Relaxed structures: amorphous SiO2/HfO2 with an oxide layer of 50% Ag and 50% Ta

Each slab has the added oxide between SiO2 below and HfO2 above. Learned potentials melted, quenched and relaxed it. DFT then relaxed only its middle, for up to 12 steps.

A slab (Ag4Hf24O108Si24Ta4), relaxed in r2SCAN:
164
Lattice="10.5 0 0 0 10.5 0 0 0 29" pbc="T T F"
O 0.218 3.483 5.246
O 7.656 1.917 5.32
O 2.867 2.865 5.285
O 5.545 3.432 5.251
O 0.972 0.906 5.383
O 0.403 8.743 5.44
O 8.999 10.304 5.439
O 10.279 6.094 5.557
O 8.203 4.44 5.656
Si 1.363 2.436 5.773
Si 7.058 3.302 5.868
Si 9.795 4.607 6.007
O 2.228 7.192 5.969
Si 0.024 10.211 5.961
Si 4.264 2.882 6.13
Si 7.805 0.562 6.185
Si 0.621 7.326 6.18
O 6.435 10.212 6.18
O 4.045 9.175 6.43
O 4.459 1.349 6.659
Si 3.308 7.849 6.978
Si 5.028 10.358 6.963
O 4.31 6.599 7.268
O 1.403 2.57 7.395
O 6.815 3.069 7.439
O 4.238 3.925 7.388
O 10.083 4.404 7.618
O 0.079 10.281 7.598
O 8.265 0.832 7.73
O 2.075 5.135 7.8
O 0.199 7.421 7.764
Si 3.682 5.298 8.022
Si 1.043 3.939 8.194
O 2.537 8.238 8.367
O 5.268 10.115 8.542
Si 9.358 0.05 8.651
Si 6.473 3.27 8.971
Si 1.088 7.878 9.047
O 8.63 9.181 9.169
O 6.515 4.854 9.327
O 5.062 2.591 9.459
O 3.9 5.609 9.599
O 1.194 3.597 9.741
O 7.584 2.56 9.902
O 9.799 0.943 9.955
O 1.183 6.536 10.012
O 0.651 9.075 9.975
Si 5.207 9.68 10.088
O 7.773 6.918 10.246
O 4.425 8.268 10.249
Si 7.996 8.516 10.498
Si 6.957 5.605 10.704
Si 4.274 6.724 10.714
O 6.642 9.407 10.742
Ag 2.242 10.229 10.742
O 4.424 0.435 10.877
Si 4.646 2.098 10.947
Si 1.68 3.379 11.256
O 3.235 2.822 11.358
O 5.612 6.178 11.443
Si 7.479 2.829 11.504
Si 10.01 1.183 11.559
Si 1.481 6.422 11.588
O 7.657 4.469 11.659
O 0.73 2.229 11.849
O 3.086 6.74 11.828
O 5.925 2.426 11.912
O 8.777 8.566 11.889
O 1.399 4.818 12.02
O 8.65 1.917 12.149
O 0.004 10.35 12.348
O 0.63 7.493 12.427
Si 10.123 8.788 12.755
Ag 4.153 6.271 13.816
O 9.883 8.678 14.322
Ag 0.415 4.645 14.575
O 6.045 5.339 14.796
O 1.876 8.947 14.842
O 5.328 9.892 15.099
O 8.505 0.888 15.156
O 0.691 2.43 15.336
O 6.113 2.412 15.263
O 3.591 3.626 15.581
O 1.382 6.306 15.637
Ag 6.565 7.6 15.683
O 8.861 3.876 15.763
O 4.089 7.164 15.791
Ta 0.518 7.978 15.784
Ta 5.484 4.053 15.936
O 9.223 6.773 15.87
Hf 3.615 9.132 15.883
Hf 6.56 0.615 16.038
Ta 9.432 2.144 16.128
O 3.101 0.608 16.501
Hf 2.284 2.552 16.565
Ta 8.429 5.534 17.007
Hf 2.927 6.098 17.144
O 2.104 8.15 17.224
O 7.311 9.349 17.176
O 6.882 4.26 17.267
O 0.096 1.248 17.535
O 10.274 8.712 17.492
O 8.141 1.523 17.589
O 1.812 4.356 17.56
O 4.62 5.041 17.587
O 5.606 1.338 17.719
O 4.611 9.073 17.749
O 9.777 5.035 18.061
Hf 8.935 10.174 18.114
O 7.372 6.613 18.216
Hf 3.892 0.418 18.446
O 2.668 2.088 18.564
O 2.294 6.509 19.04
Hf 6.167 8.61 19.076
Hf 6.101 4.945 19.195
Hf 1.172 8.339 19.16
Hf 0.826 5.035 19.305
O 2.262 10.095 19.333
Hf 1.004 1.344 19.38
Hf 6.781 1.855 19.408
O 7.616 10.184 19.549
O 7.643 3.549 19.55
O 10.286 10.156 19.728
O 0.191 3.153 19.801
O 5.158 3.165 19.758
O 5.323 6.834 19.761
O 10.416 6.834 19.806
O 5.13 10.248 19.865
O 1.095 1.488 21.427
O 6.344 1.487 21.425
O 1.097 4.989 21.428
O 6.347 4.989 21.428
O 1.096 8.487 21.427
O 6.346 8.487 21.428
O 3.817 1.486 21.622
O 9.068 1.485 21.621
O 3.817 4.984 21.622
O 9.069 4.984 21.623
O 3.818 8.483 21.623
O 9.068 8.485 21.623
Hf 4.931 3.234 21.91
Hf 10.183 3.234 21.911
Hf 4.933 6.734 21.912
Hf 10.182 6.736 21.911
Hf 4.931 10.235 21.91
Hf 10.181 10.235 21.91
Hf 2.346 1.483 23.011
Hf 7.595 1.483 23.011
Hf 2.346 4.983 23.013
Hf 7.596 4.983 23.012
Hf 2.346 8.482 23.012
Hf 7.596 8.483 23.011
O 1.05 3.237 23.385
O 3.492 3.233 23.436
O 6.3 3.237 23.383
O 8.742 3.233 23.435
O 1.049 6.739 23.387
O 3.491 6.731 23.435
O 6.299 6.737 23.386
O 8.74 6.733 23.435
O 1.05 10.237 23.384
O 3.491 10.233 23.433
O 6.299 10.238 23.384
O 8.741 10.233 23.433

A slab (Ag4Hf24O108Si24Ta4), relaxed in r2SCAN:
164
Lattice="10.5 0 0 0 10.5 0 0 0 29" pbc="T T F"
O 1.528 5.65 5.24
O 10.086 7.745 5.339
O 2.357 2.89 5.441
O 7.409 8.107 5.427
O 4.692 8.739 5.38
O 2.846 0.21 5.488
O 0.362 1.265 5.515
O 3.949 4.829 5.864
Si 0.961 7.053 5.921
O 2.122 8.178 5.859
O 8.904 10.155 5.909
Si 1.901 1.433 6.003
Si 2.369 4.428 5.995
O 8.444 2.309 6.14
Si 8.849 8.543 6.06
Si 3.306 9.261 6.087
O 6.804 4.389 6.153
Si 5.981 8.136 6.191
Si 9.491 1.085 6.36
Si 5.364 5.053 6.634
O 5.612 6.641 6.674
Si 8.04 3.655 6.964
O 9.398 4.539 7.216
O 0.579 6.617 7.438
O 1.598 4.3 7.45
O 6.166 9.104 7.499
O 1.927 1.31 7.636
O 8.875 8.168 7.634
O 3.611 9.394 7.686
O 9.86 1.13 7.948
Si 0.256 5.11 7.954
O 5.057 4.369 8.065
O 7.438 3.297 8.441
Si 4.966 9.235 8.577
Si 0.757 1.27 8.752
Si 9.74 8.909 8.823
O 0.533 9.813 8.854
Si 6.047 3.707 9.183
O 4.81 7.911 9.502
O 0.026 5.061 9.558
O 5.174 10.471 9.591
O 1.085 2.091 10.035
O 5.308 2.584 9.973
Ag 3.235 2.524 10.138
O 8.97 8.626 10.136
O 6.542 4.91 10.159
Si 4.486 7.733 11.088
O 7.318 10.28 11.089
Si 5.727 10.46 11.125
Si 0.094 5.158 11.221
O 2.987 7.367 11.408
O 1.627 5.4 11.612
Si 8.503 9.299 11.605
Ag 0.259 0.927 11.656
Si 6.206 5.225 11.68
O 9.791 6.491 11.739
O 5.419 6.602 11.727
O 4.953 9.161 11.808
O 9.84 3.912 11.967
O 5.427 1.179 12.132
O 7.779 8.057 12.359
O 5.501 3.942 12.463
O 7.55 5.443 12.507
O 9.661 9.879 12.464
O 7.776 2.407 12.696
Si 2.323 6.49 12.725
Si 8.539 6.693 12.741
Si 6.16 2.447 12.83
Si 9.18 3.121 13.26
O 3.6 5.767 13.462
O 2.108 8.02 13.53
O 10.371 2.171 13.819
O 1.072 5.828 13.909
O 2.698 3.009 14.007
Ag 4.793 8.84 14.124
O 5.554 2.388 14.334
O 8.788 6.664 14.34
O 8.599 3.982 14.528
Hf 4.233 4.277 14.59
O 1.18 10.361 14.62
Ta 1.583 1.833 14.935
Si 1.764 8.876 14.851
O 6.166 5.089 15.235
Ta 7.943 5.45 15.583
Ta 1.053 5.936 15.697
O 3.157 1.135 15.751
O 0.807 7.829 15.798
O 5.999 9.822 15.825
O 2.817 5.176 15.933
O 3.06 8.899 15.855
Hf 5.184 1.291 16.024
O 0.946 2.964 16.311
O 9.917 5.207 16.34
O 4.441 3.319 16.538
O 7.471 7.284 16.477
O 6.675 2.106 17.065
Ta 6.625 8.715 17.275
Ag 9.951 9.061 17.302
O 7.893 4.858 17.656
O 4.574 0.358 17.794
O 1.309 5.464 17.836
Hf 3.083 9.486 17.784
O 1.295 10.42 17.766
Hf 10.334 3.82 17.945
Hf 3.059 4.214 17.901
O 4.763 5.446 17.891
O 4.828 8.253 17.895
O 7.93 9.953 17.855
Hf 6.113 3.74 18.095
O 9.587 2.1 18.55
O 1.538 2.984 18.805
O 4.311 3.057 19.014
O 9.858 7.392 19.052
O 6.787 7.597 19.098
O 2.637 7.902 19.058
Hf 8.098 0.894 19.308
Hf 1.005 1.072 19.325
Hf 8.213 6.228 19.336
Hf 4.795 6.714 19.341
Hf 4.884 1.245 19.537
Hf 1.174 6.633 19.461
O 6.697 2.404 19.563
O 2.936 0.207 19.81
O 9.93 4.907 19.753
O 2.969 5.357 19.815
O 6.39 5.176 19.866
O 6.372 10.375 19.927
O 9.884 10.477 19.934
O 1.169 1.089 21.51
O 4.67 1.087 21.512
O 8.172 1.09 21.511
O 1.172 6.337 21.51
O 4.671 6.337 21.507
O 8.17 6.339 21.509
O 1.175 3.811 21.706
O 4.673 3.811 21.707
O 8.173 3.812 21.705
O 1.177 9.062 21.708
O 4.673 9.061 21.707
O 8.173 9.063 21.706
Hf 2.924 4.926 21.994
Hf 6.423 4.926 21.993
Hf 9.924 4.926 21.992
Hf 2.926 10.176 21.997
Hf 6.423 10.176 21.996
Hf 9.925 10.176 21.994
Hf 1.173 2.339 23.095
Hf 4.673 2.34 23.096
Hf 8.174 2.34 23.095
Hf 1.174 7.589 23.094
Hf 4.673 7.588 23.094
Hf 8.172 7.59 23.094
O 2.921 1.048 23.466
O 6.423 1.047 23.466
O 9.924 1.044 23.467
O 2.924 3.489 23.524
O 6.424 3.488 23.521
O 9.923 3.485 23.517
O 2.925 6.297 23.464
O 6.421 6.296 23.464
O 9.922 6.294 23.464
O 2.924 8.738 23.526
O 6.423 8.737 23.522
O 9.924 8.734 23.517

A slab (Ag4Hf24O108Si24Ta4), relaxed in r2SCAN:
164
Lattice="10.5 0 0 0 10.5 0 0 0 29" pbc="T T F"
O 2.196 9.582 5.091
O 3.457 1.497 5.23
O 4.907 9.695 5.249
O 2.229 6.995 5.376
O 3.56 4.339 5.473
O 10.252 8.343 5.606
Si 3.481 10.419 5.661
Si 1.383 8.343 5.809
O 7.583 8.795 5.861
Si 2.72 5.62 6.139
Si 3.714 2.834 6.16
Si 6.082 9.27 6.326
O 9.355 0.16 6.446
O 10.402 2.577 6.371
O 1.267 4.969 6.46
Si 9.071 9.065 6.517
O 5.261 2.635 6.68
O 6.335 0.138 7.141
Si 0.986 3.529 7.134
Si 9.438 1.567 7.227
O 5.471 8.047 7.189
O 2.467 2.821 7.257
O 3.37 10.364 7.301
O 7.912 2.169 7.379
O 3.667 6.087 7.386
O 1.453 8.596 7.415
Si 6.341 1.71 7.496
O 9.073 8.654 8.105
Si 4.519 7.212 8.198
Si 2.511 9.425 8.319
O 0.241 3.894 8.508
O 10.253 1.353 8.62
O 9.43 6.233 8.846
O 3.45 8.221 8.909
O 6.056 1.956 9.075
Si 9.057 7.71 9.359
O 5.169 6.597 9.492
Si 10.264 2.715 9.554
O 7.174 5.194 9.55
O 2.074 10.212 9.663
O 8.845 3.412 9.841
Si 8.744 5.033 9.8
O 7.585 7.709 10.087
Si 6.528 6.464 10.291
O 10.252 8.193 10.311
Si 6.371 1.904 10.664
O 7.704 0.962 10.995
O 0.515 2.597 10.952
O 5.093 1.059 11.242
O 9.107 5.508 11.32
Si 2.387 10.176 11.265
O 6.395 3.252 11.525
O 3.778 9.47 11.745
O 2.436 1.209 11.809
O 6.184 6.209 11.824
Si 10.336 8.601 11.856
O 1.179 9.445 12.046
Ag 4.35 3.713 12.137
O 8.98 9.383 12.184
Si 7.896 0.057 12.337
Si 1.397 2.34 12.287
Si 4.939 10.431 12.375
O 6.443 9.895 12.675
O 2.121 3.72 12.795
Si 9.396 5.983 12.819
O 10.398 7.264 12.777
Si 6.393 6.417 13.416
O 8.479 0.951 13.557
O 0.546 1.793 13.559
Ag 7.52 3.145 13.555
O 10.132 4.767 13.604
O 8.055 6.427 13.63
O 4.312 0.495 13.769
O 5.539 7.594 13.959
O 6.034 4.986 14.188
Ta 1.412 4.794 14.435
O 3.282 5.456 14.594
Ta 9.993 0.917 14.892
O 4.653 2.916 14.876
O 0.401 9.706 14.86
Si 4.483 1.32 15.131
O 0.923 6.423 15.241
Ag 3.928 8.077 15.192
Ta 4.648 4.697 15.561
O 8.916 2.395 15.684
O 1.491 3.553 15.706
O 5.903 0.889 15.771
O 8.652 10.104 15.836
Ag 8.283 5.303 15.877
O 3.26 1.118 16.143
Hf 0.507 8.169 16.092
O 6.112 8.678 16.398
O 0.398 1.29 16.667
O 5.638 5.843 16.721
O 2.434 8.183 16.737
Ta 7.073 10.263 16.678
O 9.288 7.321 16.802
O 3.656 4.055 17.221
Hf 2.192 2.275 17.347
Hf 9.313 2.439 17.638
O 8.197 4.117 17.883
Hf 5.667 7.469 17.915
O 7.558 1.217 17.959
O 0.572 3.406 18.224
O 0.373 8.82 18.232
O 7.453 9.198 18.45
Hf 2.604 7.766 18.648
Hf 9.03 7.731 18.683
O 4.411 9.055 18.65
O 1.996 0.789 18.848
O 1.388 6.268 18.806
O 3.949 2.191 18.88
O 4.126 6.398 18.862
O 7.141 6.722 18.999
Hf 4.09 4.217 19.244
O 9.625 1.117 19.37
Hf 7.789 0.21 19.745
Hf 3.966 0.263 19.659
Hf 0.54 4.758 19.71
Hf 7.738 4.861 19.658
Hf 0.554 10.247 19.673
O 9.442 6.142 19.757
O 5.863 0.462 20.05
O 5.903 4.014 20.108
O 2.372 3.969 20.244
O 2.314 9.117 20.227
O 9.288 3.691 20.297
O 9.259 9.155 20.256
O 0.588 5.063 21.873
O 4.087 5.062 21.875
O 7.589 5.064 21.874
O 0.588 10.311 21.856
O 4.084 10.31 21.855
O 7.586 10.311 21.857
O 0.589 2.54 22.064
O 4.092 2.538 22.064
O 7.591 2.54 22.066
O 0.588 7.785 22.056
O 4.089 7.785 22.058
O 7.588 7.785 22.057
Hf 2.339 8.902 22.34
Hf 5.839 8.902 22.34
Hf 9.339 8.901 22.34
Hf 2.341 3.654 22.36
Hf 5.84 3.654 22.361
Hf 9.339 3.656 22.36
Hf 0.59 1.065 23.443
Hf 4.09 1.064 23.443
Hf 7.591 1.065 23.444
Hf 0.588 6.321 23.453
Hf 4.088 6.322 23.454
Hf 7.588 6.322 23.454
O 2.337 5.03 23.829
O 5.838 5.03 23.828
O 9.337 5.03 23.829
O 2.34 10.277 23.808
O 5.837 10.276 23.807
O 9.342 10.274 23.808
O 2.34 2.215 23.88
O 5.842 2.214 23.882
O 9.34 2.214 23.882
O 2.338 7.471 23.873
O 5.838 7.472 23.875
O 9.338 7.471 23.875

A slab (Ag4Hf24O108Si24Ta4), relaxed in r2SCAN:
164
Lattice="10.5 0 0 0 10.5 0 0 0 29" pbc="T T F"
O 2.8 1.732 5.102
O 3.78 4.45 5.195
O 2.109 9.531 5.335
O 5.702 6.305 5.45
O 2.849 6.98 5.527
Si 4.111 5.93 5.846
Si 3.501 2.99 5.885
O 8.087 7.658 5.921
Si 2.239 0.499 6.033
O 0.204 7.961 6.233
Si 1.842 8.138 6.176
O 8.111 5.045 6.323
Si 7.133 6.383 6.323
O 4.866 2.257 6.375
O 9.102 10.183 6.438
O 0.777 1.049 6.46
O 8.94 2.442 6.748
Si 9.228 8.556 6.69
Si 9.775 1.052 7.047
O 2.535 3.349 7.149
O 3.264 0.193 7.314
Si 8.142 3.76 7.348
O 4.159 5.885 7.47
O 6.579 3.515 7.626
O 2.259 8.384 7.745
Si 5.511 2.351 7.849
O 6.653 6.576 7.865
O 4.837 8.443 7.879
Si 3.508 9.333 8.208
Si 5.133 6.892 8.313
O 8.918 8.432 8.281
O 6.283 1.079 8.495
O 9.939 0.973 8.667
Si 2.794 3.078 8.718
O 4.367 2.756 8.918
O 8.663 4.085 8.859
O 1.886 1.836 9.166
O 3.518 9.764 9.731
Si 0.506 1.33 9.82
O 2.56 4.329 9.758
O 4.839 6.569 9.844
Si 8.342 8.507 9.821
Si 6.878 0.871 10.032
O 7.912 10.078 10.076
Si 7.962 3.969 10.3
O 7.088 7.561 10.294
O 7.563 2.342 10.447
O 6.591 4.81 10.511
O 0.836 6.082 10.498
O 10.444 2.562 10.715
O 0.821 0.111 10.841
Si 6.136 6.338 10.805
O 9.463 7.805 10.791
O 5.61 0.376 10.945
Si 2.071 5.188 11.046
O 8.963 5.018 11.125
Si 4.232 10.046 11.151
Si 9.936 6.32 11.254
O 3.07 6.179 11.868
O 4.379 8.615 11.869
O 3.188 0.389 12.054
Si 0.416 2.944 12.224
O 1.458 4.175 12.182
Si 1.579 0.238 12.299
O 5.624 6.473 12.34
Si 4.155 7.178 12.589
O 1.17 1.698 12.922
O 10.248 6.332 12.875
O 6.788 1.949 13.02
O 9.525 3.223 13.013
O 1.172 9.587 13.326
O 9.164 0.358 13.635
Ta 8.337 2.015 13.892
O 3.783 7.487 14.137
Ag 5.556 1.124 14.543
Ta 10.062 6.047 14.687
O 5.365 3.917 14.926
O 8.234 5.57 14.918
Hf 10.298 9.723 14.884
O 9.545 7.889 15.058
O 0.033 4.235 15.33
O 7.908 2.933 15.48
Ag 3.508 3.048 15.487
O 1.296 6.613 15.488
Hf 2.653 7.964 15.726
Ta 6.797 4.553 15.796
O 1.607 9.657 16.015
Ag 5.868 8.454 16.11
O 9.189 0.131 16.221
O 5.348 0.099 16.329
O 1.575 2.222 16.271
O 5.908 6.25 16.364
Si 0.387 3.303 16.608
Ag 8.668 7.448 17.035
O 9.845 2.452 17.54
O 3.213 7.357 17.555
Hf 2.03 0.723 17.712
O 6.768 4.228 17.713
O 3.891 1.914 17.765
O 0.717 4.392 17.79
O 7.052 1.677 17.997
O 7.095 9.713 18.033
O 3.582 9.956 18.036
Hf 8.798 0.519 18.118
Ta 5.396 0.627 18.182
O 3.672 4.808 18.164
O 0.23 7.244 18.194
Hf 5.53 5.84 18.344
O 0.284 10.335 18.306
Hf 1.856 5.976 18.456
O 7.423 6.795 18.676
O 1.803 2.106 19.229
Hf 3.614 3.208 19.436
Hf 7.192 3.137 19.505
Hf 10.478 3.241 19.516
Hf 3.56 8.576 19.518
Hf 0.339 8.698 19.535
O 5.176 7.369 19.594
Hf 7.011 8.463 19.573
O 5.345 2.042 19.71
O 8.926 1.865 19.765
O 8.885 4.434 19.949
O 2.027 7.313 19.93
O 8.898 9.449 19.872
O 5.362 9.893 19.887
O 1.838 4.57 20.022
O 5.543 4.556 19.983
O 1.981 9.848 20.046
O 0.158 3.377 21.644
O 3.659 3.376 21.64
O 7.159 3.375 21.642
O 0.157 8.626 21.64
O 3.659 8.624 21.641
O 7.158 8.625 21.642
O 0.159 0.653 21.838
O 3.659 0.652 21.837
O 7.159 0.652 21.838
O 0.16 5.904 21.835
O 3.659 5.902 21.839
O 7.16 5.902 21.838
Hf 1.908 4.79 22.126
Hf 5.409 4.79 22.126
Hf 8.909 4.789 22.126
Hf 1.908 10.04 22.123
Hf 5.409 10.039 22.125
Hf 8.908 10.041 22.125
Hf 0.159 2.126 23.226
Hf 3.659 2.126 23.224
Hf 7.159 2.127 23.226
Hf 0.159 7.375 23.224
Hf 3.659 7.376 23.226
Hf 7.16 7.375 23.225
O 1.908 0.979 23.649
O 5.409 0.979 23.65
O 1.912 3.42 23.598
O 5.405 3.42 23.599
O 8.906 3.422 23.6
O 1.907 8.67 23.596
O 5.408 8.67 23.599
O 8.908 8.67 23.598
O 8.909 0.981 23.651
O 1.908 6.229 23.651
O 5.41 6.229 23.65
O 8.911 6.229 23.651

A slab (Ag4Hf24O108Si24Ta4), relaxed in r2SCAN:
164
Lattice="10.5 0 0 0 10.5 0 0 0 30" pbc="T T F"
O 2.996 5.014 5.477
O 5.246 6.572 5.818
O 5.366 3.873 5.878
Si 4.455 5.193 6.18
O 0.257 4.085 6.442
O 7.318 8.254 6.413
Si 1.819 4.564 6.545
O 7.016 1.911 6.617
O 10.146 8.079 6.767
Si 5.887 7.631 6.903
O 3.101 0.407 6.998
Si 5.922 2.995 7.138
O 2.465 3.141 7.066
O 1.563 6.036 7.208
O 4.772 8.794 7.156
Si 8.675 8.676 7.25
O 8.685 10.321 7.299
Si 0.922 7.451 7.647
O 2.119 8.527 7.585
Si 8.118 1.306 7.651
Si 3.167 1.871 7.746
Si 3.418 9.474 7.731
O 9.255 2.443 7.762
O 4.248 5.209 7.838
O 4.739 2.2 7.894
Si 10.026 3.853 7.895
O 6.521 4.073 8.229
O 9.201 5.213 8.296
O 6.17 6.789 8.276
Si 5.619 5.339 8.748
O 8.483 7.932 8.676
O 0.644 3.569 9.049
O 7.323 1.287 9.066
O 0.328 7.123 9.141
O 2.486 1.594 9.202
Si 9.276 6.598 9.194
O 3.622 9.763 9.334
Si 2.574 0.238 10.075
O 1.214 9.862 10.223
O 5.203 5.345 10.278
O 8.978 10.132 10.418
Si 7.682 0.652 10.552
O 0.134 1.59 10.559
Si 0.471 3.146 10.624
O 8.873 6.346 10.701
Si 10.444 0.069 10.951
O 4.515 2.97 11.294
O 1.867 3.311 11.439
O 9.718 3.811 11.427
O 6.976 4.003 11.436
O 6.547 10.298 11.384
O 3 0.825 11.548
Si 5.4 4.335 11.539
O 8.132 1.769 11.6
Si 3.142 2.448 11.955
O 7.278 7.894 12.042
Si 8.283 3.314 12.08
Si 8.591 6.946 12.16
O 0.121 10.358 12.544
Si 6.904 9.338 12.677
O 9.774 7.899 12.761
O 4.888 5.01 12.874
Ag 3.656 9.652 13.01
O 8.349 5.679 13.074
Ag 5.07 7.045 13.399
Si 9.781 9.355 13.496
O 8.217 9.903 13.514
O 3.188 2.492 13.559
O 8.193 3.276 13.708
O 5.761 9.105 13.782
O 4.543 0.54 14.733
Ag 3.707 4.84 14.686
Ta 8.121 4.904 14.883
Si 3.511 1.753 14.992
O 10.414 9.301 14.958
Ag 7.756 1.209 15.083
O 1.63 7.165 15.241
O 8.809 6.689 15.364
O 2.149 1.192 15.596
O 6.479 5.226 15.642
O 4.927 7.423 15.796
O 4.312 2.782 15.95
Ta 10.479 7.25 16.078
Hf 4.986 9.557 16.055
O 9.961 1.408 16.195
O 9.082 4.088 16.194
Hf 0.808 0.084 16.521
O 2.857 5.138 16.641
O 3.127 9.185 16.558
Hf 3.141 7.122 16.677
O 7.121 2.26 16.971
O 0.323 5.949 17.274
Hf 6.299 6.524 17.256
O 0.094 8.683 17.343
O 6.435 8.742 17.328
Hf 5.266 2.552 17.641
Hf 9.139 2.603 17.606
O 5.054 0.459 17.693
O 0.396 3.336 18.242
O 6.185 4.482 18.301
Hf 1.789 4.683 18.259
O 4.677 6.906 18.305
O 9.159 0.524 18.436
O 7.933 6.783 18.364
O 1.374 0.088 18.498
O 3.514 3.386 18.621
O 2.245 7.041 18.605
Hf 6.11 9.73 19.105
Hf 0.896 8.492 19.213
O 8.27 2.763 19.596
O 6.771 0.863 19.938
O 10.293 6.9 19.927
O 7.842 9.033 20.005
Ta 8.707 0.826 20.145
Hf 3.763 7.112 20.122
Ta 8.482 7.226 20.105
Hf 6.721 4.13 20.163
O 2.643 5.034 20.178
Si 3.501 3.559 20.348
O 2.436 9 20.347
Hf 1.672 0.58 20.428
O 5.044 8.778 20.444
O 5.076 2.883 20.469
O 10.365 9.587 20.604
O 10.415 1.738 20.663
O 2.54 2.279 20.659
O 5.121 5.636 20.685
O 7.756 5.679 20.8
O 3.702 0.415 22.272
O 8.953 0.415 22.262
O 3.704 3.893 22.271
O 8.954 3.892 22.263
O 3.716 7.403 22.267
O 8.967 7.404 22.258
O 0.983 0.406 22.468
O 6.231 0.405 22.467
O 0.984 3.899 22.469
O 6.232 3.899 22.467
O 0.994 7.402 22.459
O 6.242 7.403 22.455
Hf 10.38 5.65 22.745
Hf 5.127 5.652 22.749
Hf 10.38 9.152 22.743
Hf 5.115 2.153 22.758
Hf 10.367 2.151 22.752
Hf 5.127 9.153 22.751
Hf 7.717 7.402 23.843
Hf 2.457 0.403 23.859
Hf 7.71 0.404 23.85
Hf 2.459 3.898 23.858
Hf 7.71 3.898 23.851
Hf 2.465 7.401 23.852
O 3.753 2.154 24.24
O 9.004 2.153 24.231
O 3.761 5.651 24.222
O 9.012 5.651 24.213
O 3.761 9.154 24.223
O 9.012 9.155 24.212
O 1.309 2.151 24.281
O 6.562 2.153 24.28
O 1.32 5.655 24.276
O 6.572 5.656 24.271
O 1.319 9.149 24.274
O 6.573 9.15 24.273

A slab (Ag4Hf24O108Si24Ta4), relaxed in r2SCAN:
164
Lattice="10.5 0 0 0 10.5 0 0 0 29" pbc="T T F"
O 10.183 8.895 5.082
O 0.717 1.18 5.305
O 10.373 3.712 5.431
O 9.416 6.224 5.353
O 7.665 4.291 5.703
O 4.187 0.811 5.8
O 5.076 3.48 5.845
Si 9.2 7.764 5.848
Si 0.645 10.102 5.777
O 7.568 8.087 5.902
O 2.205 9.547 5.933
O 2.51 2.918 5.982
Si 9.216 4.729 6.007
Si 0.905 2.618 6.108
O 4.89 8.663 6.255
Si 3.995 2.358 6.374
O 5.842 6.102 6.412
Si 6.223 4.49 6.451
Si 3.746 9.859 6.474
Si 6.169 7.696 6.711
O 10.27 10.38 7.11
O 9.73 7.758 7.383
O 9.373 4.705 7.637
O 0.59 2.769 7.728
O 4.166 2.169 7.994
O 6.368 3.982 7.979
Si 9.988 9.17 8.124
O 3.679 10.112 8.094
O 6.127 0.39 8.275
O 6.428 7.874 8.334
Si 10.389 3.931 8.65
O 0.977 9.071 8.745
Si 4.596 0.791 8.757
O 8.571 9.499 8.801
O 0.963 5.013 9.164
O 3.696 7.776 9.178
Si 7.456 0.091 9.279
O 8.095 1.55 9.401
Si 5.847 4.403 9.457
Si 5.298 7.48 9.513
O 4.26 4.091 9.705
Si 2.221 8.454 9.673
O 5.789 5.971 9.752
O 9.601 3.452 9.961
O 4.582 0.93 10.361
O 6.894 3.679 10.445
O 1.534 7.23 10.447
Si 8.229 2.726 10.504
O 2.402 2.364 10.605
Si 1.003 5.751 10.599
O 2.501 9.557 10.809
O 7.198 10.088 10.809
Si 3.223 3.792 10.88
O 5.59 8.17 10.948
O 10.056 5.839 11.332
O 2.201 4.921 11.358
Si 3.62 1.61 11.477
Si 6.878 8.786 11.718
O 8.092 7.681 11.823
O 8.462 2.252 12.001
O 4.126 3.064 12.08
O 0.539 0.17 12.343
Ag 0.364 2.441 12.259
Si 1.963 10.014 12.285
Si 9.365 6.851 12.448
O 3.155 0.641 12.648
O 0.075 7.859 12.839
O 6.461 9.345 13.199
Ag 8.984 0.329 13.311
Ag 8.649 3.897 13.446
O 2.311 8.916 13.436
O 1.71 5.543 13.772
O 9.129 5.973 13.798
Ta 1.402 7.395 14.173
O 8.023 7.998 14.638
O 1.44 2.499 14.678
Si 6.707 8.916 14.768
O 9.148 2.154 14.939
Ag 2.77 0.514 15.133
Ta 1.977 4.217 15.103
O 2.96 7.285 15.292
O 5.511 7.946 15.311
O 0.235 7.451 15.62
Ta 8.876 6.793 15.804
O 7.062 10.1 15.794
O 3.623 4.332 15.959
O 7.847 5.261 16.022
O 0.457 4.565 16.068
Si 4.117 7.994 16.137
O 0.606 0.356 16.211
Ta 10.354 2.132 16.24
O 3.856 9.555 16.486
O 8.327 8.023 17.197
O 1.469 2.772 17.535
O 4.042 7.226 17.584
O 9.273 0.965 17.656
O 9.353 3.356 17.669
O 5.993 3.542 17.698
Hf 7.612 10.079 17.747
Hf 4.307 4.838 17.795
O 9.501 5.947 17.84
O 5.854 0.855 17.892
O 6.017 5.971 17.912
Hf 7.613 4.762 17.99
O 2.312 5.476 18.08
Hf 0.477 10.138 18.12
Hf 0.534 4.624 18.249
O 2.397 0.338 18.302
Hf 4.317 10.076 18.41
O 0.976 8.247 18.484
O 6.173 8.986 18.598
O 9.205 9.354 19.028
O 3.907 3.301 19.082
Hf 2.262 2.101 19.343
Hf 5.865 2.267 19.312
Hf 2.446 7.136 19.311
Hf 9.428 7.411 19.271
Hf 9.231 2.178 19.442
Hf 5.664 7.274 19.39
O 7.644 3.477 19.632
O 3.885 8.574 19.693
O 0.459 0.819 19.815
O 7.586 0.899 19.784
O 0.53 3.362 19.796
O 4.142 5.937 19.848
O 7.647 6.397 19.755
O 4.186 0.969 19.912
O 0.565 6.152 19.87
O 2.334 2.038 21.504
O 5.833 2.035 21.505
O 9.339 2.04 21.506
O 2.332 7.287 21.503
O 5.837 7.284 21.501
O 9.344 7.29 21.504
O 2.33 4.76 21.701
O 5.833 4.758 21.698
O 9.334 4.761 21.698
O 2.335 10.01 21.704
O 5.834 10.008 21.698
O 9.336 10.01 21.703
Hf 0.585 0.625 21.99
Hf 4.083 0.624 21.989
Hf 7.583 0.622 21.99
Hf 0.583 5.877 21.987
Hf 4.081 5.872 21.983
Hf 7.582 5.872 21.985
Hf 2.33 3.287 23.09
Hf 5.83 3.286 23.089
Hf 9.333 3.289 23.09
Hf 2.334 8.536 23.09
Hf 5.834 8.534 23.087
Hf 9.337 8.538 23.092
O 0.584 1.996 23.463
O 4.082 1.991 23.463
O 7.579 1.991 23.461
O 0.579 4.438 23.516
O 4.082 4.432 23.511
O 7.582 4.433 23.512
O 0.584 7.244 23.463
O 4.085 7.239 23.456
O 7.584 7.241 23.456
O 0.586 9.686 23.52
O 4.086 9.681 23.515
O 7.582 9.682 23.515
